Relaxed structures: F-43m BeS(110) on Pnma SrZrO3(001)

3 cells of BeS(110) on 1 of SrZrO3(001), with [1-1-2] along [100]; the film is strained by −2.2% and −2.6% in the plane and +1.4% along its normal. The learned potential PET-MAD placed the film on the substrate, for up to three pairs of terminations. DFT then relaxed up to 6 Å on each side of the interface, with the rest of the substrate held and the rest of the film rigid, and the same atoms of each slab alone.

The strained slab of F-43m BeS(110) alone (33 Be and 33 S atoms), relaxed in r2SCAN+rVV10:
66
Lattice="5.8258 0 0 0 8.203 0 0 0 30.72" pbc="T T F"
S 3.142 2.192 6.537
S 1.2 4.926 6.537
S 5.084 7.661 6.537
Be 4.898 1.381 7.025
Be 2.956 4.115 7.025
Be 1.014 6.85 7.025
Be 2.25 1.568 8.327
Be 0.308 4.302 8.327
Be 4.192 7.037 8.327
S 0.288 2.234 8.407
S 4.172 4.968 8.408
S 2.23 7.703 8.408
S 3.192 2.228 10.121
S 1.25 4.962 10.121
S 5.134 7.697 10.121
Be 5.154 1.561 10.152
Be 3.212 4.296 10.152
Be 1.27 7.03 10.152
Be 2.247 1.566 11.871
S 0.288 2.233 11.871
Be 0.305 4.301 11.871
S 4.172 4.968 11.871
Be 4.189 7.035 11.871
S 2.23 7.702 11.871
Be 5.159 1.566 13.615
S 3.201 2.233 13.615
Be 3.217 4.301 13.615
S 1.259 4.968 13.615
Be 1.276 7.035 13.615
S 5.143 7.702 13.615
Be 2.247 1.566 15.359
S 0.288 2.233 15.359
Be 0.305 4.301 15.359
S 4.172 4.968 15.359
Be 4.189 7.035 15.359
S 2.23 7.702 15.359
Be 5.159 1.566 17.103
S 3.201 2.233 17.103
Be 3.217 4.301 17.103
S 1.259 4.968 17.103
Be 1.276 7.035 17.103
S 5.143 7.702 17.103
Be 2.247 1.566 18.848
S 0.288 2.233 18.847
Be 0.305 4.301 18.848
S 4.172 4.968 18.847
Be 4.189 7.035 18.848
S 2.23 7.702 18.847
Be 5.156 1.563 20.561
S 3.195 2.229 20.597
Be 3.214 4.297 20.561
S 1.253 4.963 20.597
Be 1.272 7.031 20.561
S 5.137 7.698 20.597
S 0.292 2.233 22.305
S 4.176 4.967 22.305
S 2.234 7.702 22.305
Be 2.252 1.566 22.378
Be 0.31 4.3 22.378
Be 4.194 7.035 22.378
Be 4.883 1.368 23.663
Be 2.941 4.102 23.663
Be 1 6.837 23.663
S 3.139 2.188 24.172
S 1.197 4.922 24.172
S 5.081 7.656 24.172

The interface (33 Be, 42 O, 33 S, 14 Sr and 14 Zr atoms), relaxed in r2SCAN+rVV10:
136
Lattice="5.8258 0 0 0 8.203 0 0 0 51.84" pbc="T T F"
O 1.919 0.054 6.757
O 1.92 4.051 6.757
O 5.608 6.154 7.26
Sr 3.055 6.155 7.469
Sr 3.083 2.054 7.631
O 5.647 2.052 7.705
Zr 0.242 4.15 7.7
Zr 0.242 8.158 7.699
O 4.127 4.293 8.852
O 4.128 8.012 8.853
O 1.122 4.355 9.454
O 1.123 7.947 9.451
O 2.739 2.052 10.124
Zr 2.95 0.008 10.524
Zr 2.95 4.094 10.525
Sr 0.183 2.052 10.585
Sr 5.63 6.154 10.558
O 3.033 6.153 10.934
O 4.588 0.313 11.777
O 4.588 3.789 11.777
O 1.675 0.313 12.213
O 1.675 3.789 12.213
O 0.107 6.152 13.02
Zr 0 0 13.441
Sr 3.091 2.051 13.405
Zr 0 4.102 13.441
Sr 2.735 6.152 13.476
O 5.718 2.051 13.861
O 4.151 4.414 14.668
O 4.151 7.89 14.668
O 1.238 4.414 15.104
O 1.238 7.89 15.104
O 2.806 2.051 15.911
Zr 2.913 0 16.331
Zr 2.913 4.102 16.331
Sr 5.648 6.152 16.296
Sr 0.178 2.051 16.367
O 3.02 6.152 16.752
O 4.588 0.313 17.559
O 4.588 3.789 17.559
O 1.675 0.313 17.995
O 1.675 3.789 17.995
O 0.107 6.152 18.802
Zr 0 0 19.222
Sr 3.091 2.051 19.187
Zr 0 4.102 19.222
Sr 2.735 6.152 19.258
O 5.718 2.051 19.643
O 4.151 4.414 20.45
O 4.151 7.89 20.45
O 1.236 4.418 20.899
O 1.253 7.873 20.852
O 2.797 2.061 21.728
Zr 2.896 4.117 22.098
Sr 5.661 6.184 22.079
Zr 2.879 8.181 22.111
Sr 0.164 2.031 22.162
O 3.083 6.149 22.498
O 4.581 0.324 23.298
O 4.575 3.792 23.415
O 1.588 0.246 23.699
O 1.737 3.911 23.815
O 0.229 6.193 24.524
Sr 2.906 1.982 24.892
Zr 5.798 4.062 24.979
Sr 2.785 6.037 25.017
Zr 5.676 8.177 24.971
O 0.186 2.019 25.266
O 3.727 8.043 25.837
O 4.551 4.808 26.308
Be 3.908 0.005 27.379
S 1.567 4.606 27.409
Be 5.355 5.317 27.527
S 0.004 7.425 27.569
S 3.69 2.038 27.679
Be 1.897 2.76 28.066
S 2.789 7.413 29.212
Be 2.641 5.374 29.288
Be 0.842 8.055 29.329
S 0.715 1.922 29.421
Be 4.599 2.652 29.403
S 4.585 4.7 29.372
S 1.705 4.69 31.046
Be 3.667 8.052 31.027
S 3.652 1.926 31.105
Be 1.712 2.624 31.116
Be 5.573 5.363 31.077
S 5.64 7.416 31.062
S 0.752 1.942 32.812
Be 4.62 2.609 32.812
S 4.636 4.677 32.812
Be 2.678 5.344 32.812
S 2.694 7.411 32.812
Be 0.736 8.078 32.812
S 3.665 1.942 34.556
Be 1.707 2.609 34.556
S 1.723 4.677 34.556
Be 5.591 5.344 34.556
S 5.607 7.411 34.556
Be 3.649 8.078 34.556
S 0.752 1.942 36.3
Be 4.62 2.609 36.3
S 4.636 4.677 36.3
Be 2.678 5.344 36.3
S 2.694 7.411 36.3
Be 0.736 8.078 36.3
S 3.665 1.942 38.044
Be 1.707 2.609 38.044
S 1.723 4.677 38.044
Be 5.591 5.344 38.044
S 5.607 7.411 38.044
Be 3.649 8.078 38.044
S 0.752 1.942 39.788
Be 4.62 2.609 39.789
S 4.636 4.677 39.788
Be 2.678 5.344 39.789
S 2.694 7.411 39.788
Be 0.736 8.078 39.789
S 3.671 1.947 41.538
Be 1.71 2.613 41.502
S 1.729 4.681 41.538
Be 5.594 5.348 41.502
S 5.613 7.416 41.538
Be 3.652 8.082 41.502
S 0.748 1.943 43.246
S 4.632 4.677 43.246
S 2.69 7.411 43.246
Be 4.614 2.61 43.319
Be 2.672 5.344 43.319
Be 0.73 8.079 43.319
Be 3.925 0.073 44.604
Be 1.983 2.808 44.604
Be 0.041 5.542 44.604
S 3.727 1.988 45.113
S 1.785 4.723 45.113
S 5.669 7.457 45.113
